Relaxed surfaces of GdYAl2O6 (Pmn21)

Miller indices refer to the conventional cell with roughly a = 7.4 Å, b = 5.3 Å, c = 5.2 Å. A slab's termination, or an adsorbate's site, needn't be the most stable one. Unless it was free, the lattice is the bulk crystal's, which may come from another functional.

A (010) slab (8 Al, 4 Gd, 24 O and 4 Y atoms, net moment 28 μB), relaxed in r2SCAN:
40
Lattice="5.2142 0 0 0 7.4121 0 0 0 25.617" pbc="T T F"
O 3.586 1.938 7.886
O 3.586 5.474 7.886
Y 2.775 0 8.566
O 0.4 3.706 8.6
O 4.989 0 8.862
Al 5.088 1.952 8.914
Gd 2.646 3.706 8.908
Al 5.088 5.46 8.914
O 1.513 1.575 9.824
O 1.513 5.837 9.824
O 4.163 2.184 10.463
O 4.163 5.228 10.463
Gd 0.108 0 11.192
Al 2.597 1.892 11.437
O 2.172 3.706 11.365
Al 2.597 5.52 11.437
O 2.984 0 11.481
Y 5.177 3.706 11.835
O 1.1 1.567 12.567
O 1.1 5.845 12.567
O 3.707 2.139 13.05
O 3.707 5.273 13.05
Y 2.57 0 13.782
O 0.377 3.706 14.136
Al 5.204 1.814 14.181
Al 5.204 5.598 14.181
O 4.779 0 14.252
Gd 2.715 3.706 14.425
O 1.556 1.522 15.154
O 1.556 5.89 15.154
O 4.12 2.131 15.793
O 4.12 5.281 15.793
Gd 0.039 0 16.709
Al 2.481 1.754 16.703
Al 2.481 5.658 16.703
O 2.381 3.706 16.755
O 3.007 0 17.017
Y 0.168 3.706 17.051
O 0.978 1.768 17.731
O 0.978 5.644 17.731

A (010) slab (8 Al, 4 Gd, 24 O and 4 Y atoms, net moment 28 μB), relaxed in r2SCAN:
40
Lattice="5.2142 0 0 0 7.4121 0 0 0 25.5713" pbc="T T F"
O 4.242 1.998 7.867
O 4.242 5.414 7.867
Gd 5.078 0 8.469
O 2.171 3.706 8.602
O 2.817 0 8.782
Al 2.736 1.96 8.88
Y 5.188 3.706 8.933
Al 2.736 5.452 8.88
O 1.102 1.573 9.811
O 1.102 5.839 9.811
O 3.664 2.14 10.427
O 3.664 5.272 10.427
Y 2.488 0 11.113
O 0.393 3.706 11.311
Al 0.006 1.877 11.422
Al 0.006 5.535 11.422
O 4.792 0 11.47
Gd 2.641 3.706 11.785
O 1.532 1.538 12.515
O 1.532 5.874 12.515
O 4.139 2.168 13.056
O 4.139 5.244 13.056
Gd 0.034 0 13.786
Al 2.613 1.829 14.15
O 2.185 3.706 14.101
Al 2.613 5.583 14.15
O 3 0 14.26
Y 5.096 3.706 14.458
O 1.057 1.566 15.145
O 1.057 5.846 15.145
O 3.709 2.133 15.76
O 3.709 5.279 15.76
Y 2.581 0 16.638
Al 0.129 1.746 16.691
Al 0.129 5.666 16.691
O 0.21 3.706 16.79
O 4.778 0 16.97
Gd 2.471 3.706 17.102
O 1.634 1.708 17.704
O 1.634 5.704 17.704

A (211) slab (16 Al, 8 Gd, 48 O and 8 Y atoms, net moment 56 μB), relaxed in r2SCAN with the first 32 atoms held:
80
Lattice="7.4477 0 0 -0.1468 10.5065 0 0 0 25.5681" pbc="T T F"
O 0.833 4.591 11.074
Y 0.729 2.141 11.323
Gd 4.399 2.069 11.395
Al 2.705 4.603 11.485
Al 6.422 4.609 11.482
O 0.772 9.412 11.476
Al 2.625 9.861 11.481
Al 6.355 9.858 11.487
O 4.484 10.269 11.5
Y 1.033 7.131 11.585
Gd 4.657 7.092 11.624
O 4.57 4.612 11.931
O 6.662 6.177 12.534
O 6.867 0.833 12.625
O 2.427 3.06 12.569
O 2.943 8.327 12.585
O 2.351 5.766 12.943
O 2.575 0.409 13.047
O 6.741 3.498 13.011
O 6.077 8.766 13.025
O 4.63 1.952 13.701
Y 4.379 10.008 13.95
Gd 0.602 9.936 14.021
Al 2.772 1.97 14.109
Al 6.502 1.964 14.112
O 4.57 6.773 14.102
Al 2.705 7.219 14.113
Al 6.422 7.222 14.107
O 0.833 7.63 14.127
Y 4.831 4.492 14.211
Gd 1.006 4.453 14.25
O 0.919 1.973 14.557
O 2.662 0.248 7.925
O 6.251 3.689 7.883
O 2.526 5.551 7.894
O 6.401 8.946 7.925
O 4.51 7.145 8.499
Y 4.487 4.765 8.662
O 4.628 1.652 8.839
O 0.894 2.311 8.85
Gd 0.708 4.654 8.757
Y 4.567 9.853 8.837
Al 2.718 1.745 8.911
Al 6.393 2.194 8.914
Al 2.711 7.047 8.936
Gd 0.819 9.743 8.908
Al 6.286 7.448 8.953
O 0.768 7.247 9.078
O 2.829 8.724 9.834
O 6.734 0.524 9.884
O 3.06 3.449 9.894
O 6.159 5.744 9.871
O 6.006 8.414 10.428
O 2.465 0.894 10.495
O 6.239 3.078 10.486
O 2.904 6.124 10.476
O 6.258 0.432 15.096
O 3 3.511 15.093
O 6.694 5.687 15.103
O 3.064 8.691 15.144
O 3.026 0.825 15.722
O 6.15 3.145 15.651
O 2.453 6.062 15.74
O 6.263 8.355 15.766
O 0.838 9.841 16.522
Al 2.771 9.64 16.636
Al 6.344 10.044 16.648
O 0.852 4.225 16.724
Al 2.791 4.38 16.677
Al 6.503 4.823 16.683
Y 0.783 7.364 16.667
Y 1.061 1.914 16.826
O 4.584 4.873 16.785
Gd 4.499 7.227 16.787
Gd 4.712 1.855 16.929
O 4.552 9.921 17.112
O 6.709 1.045 17.669
O 2.887 2.884 17.713
O 6.603 6.318 17.665
O 2.606 8.146 17.654

A (001) slab (8 Al, 4 Gd, 24 O and 4 Y atoms, net moment 28 μB), relaxed in r2SCAN with the first 16 atoms held:
40
Lattice="5.318 0 0 0 7.4121 0 0 0 25.3962" pbc="T T F"
O 4.08 0 10.951
Y 1.594 3.706 11.324
Gd 1.098 0 11.433
Al 3.993 1.852 11.383
Al 3.993 5.56 11.383
O 3.883 3.706 11.776
O 2.46 1.552 12.492
O 2.46 5.86 12.492
O 5.096 1.532 12.904
O 5.096 5.88 12.904
O 1.238 3.706 13.558
Y 3.724 0 13.931
Al 1.325 1.854 13.99
Gd 4.22 3.706 14.04
Al 1.325 5.558 13.99
O 1.435 0 14.383
O 4.889 1.741 7.888
O 4.889 5.671 7.888
O 1.479 3.706 8.321
Gd 3.949 3.706 8.538
Y 3.844 0 8.736
Al 1.122 1.917 8.838
Al 1.122 5.495 8.838
O 1.513 0 8.859
O 2.812 2.096 9.845
O 2.812 5.316 9.845
O 0.241 2.133 10.397
O 0.241 5.279 10.397
O 2.884 2.096 14.99
O 2.884 5.316 14.99
O 0.196 2.13 15.559
O 0.196 5.282 15.559
O 4.163 0 16.434
Al 3.837 1.904 16.517
Al 3.837 5.508 16.517
Gd 1.263 0 16.664
Y 1.545 3.706 16.718
O 3.981 3.706 16.929
O 2.298 1.754 17.515
O 2.298 5.658 17.515

A (210) slab (16 Al, 8 Gd, 48 O and 8 Y atoms, net moment 56 μB), relaxed in r2SCAN:
80
Lattice="5.2142 0 0 0 12.9639 0 0 0 27.2769" pbc="T T F"
O 0.505 11.704 7.536
O 4.352 5.352 7.759
Gd 5.197 9.736 8.19
O 2.149 3.439 8.441
Al 0.054 0.053 8.543
Y 0.011 3.479 8.486
O 1.363 7.662 8.498
O 3.022 9.907 8.455
Al 0.03 6.554 8.62
O 4.191 1.443 8.737
O 1.529 0.706 9.261
O 4.037 7.548 9.434
Al 2.631 2.159 9.677
Gd 2.755 5.432 9.724
Al 2.533 8.623 9.734
Y 2.506 11.633 9.741
O 0.519 5.367 9.87
O 4.695 12.018 9.955
O 1.03 9.792 10.19
O 3.836 3.554 10.425
O 1.164 2.916 10.789
O 3.673 9.722 11.001
O 2.11 7.488 11.224
Gd 0.065 0.989 11.334
O 3.035 1.177 11.374
Al 0.052 4.344 11.39
Al 5.169 10.835 11.409
Y 5.107 7.817 11.548
O 1.501 11.91 11.745
O 4.11 5.777 11.942
O 1.51 5.05 12.314
O 4.127 11.9 12.543
Y 2.569 3.067 12.687
Al 2.577 6.5 12.803
O 0.39 9.663 12.824
Al 2.636 0.021 12.857
O 4.792 3.321 12.921
Gd 2.641 9.932 13.028
O 1.177 1.142 13.312
O 3.691 7.922 13.506
O 1.084 7.286 13.771
O 3.784 1.102 13.965
Gd 0.034 5.276 14.249
Al 0.029 2.223 14.419
O 2.185 11.887 14.356
O 2.997 5.545 14.453
Al 5.184 8.708 14.474
Y 5.177 12.141 14.59
O 1.52 3.308 14.734
O 4.117 10.158 14.963
O 1.503 9.431 15.335
O 4.108 3.298 15.532
Y 2.5 7.391 15.729
O 0.427 1.067 15.903
Gd 2.673 1.255 15.943
Al 2.562 4.373 15.868
Al 2.659 10.864 15.887
O 4.717 7.72 16.053
O 1.066 5.486 16.276
O 3.771 12.292 16.488
O 1.228 11.654 16.852
O 3.637 5.416 17.087
O 2.088 3.19 17.322
O 3.126 9.841 17.406
Y 5.113 3.575 17.536
Al 5.14 6.585 17.543
Al 0.024 0.085 17.6
Gd 0.148 9.776 17.553
O 1.43 7.66 17.843
O 4.136 1.539 18.016
O 1.584 0.802 18.54
Al 2.661 2.191 18.734
Al 2.637 8.654 18.657
O 0.415 5.301 18.822
O 3.971 7.546 18.779
Y 2.618 11.729 18.791
O 4.756 11.769 18.836
Gd 2.59 5.472 19.087
O 1.745 9.856 19.518
O 3.112 3.504 19.741
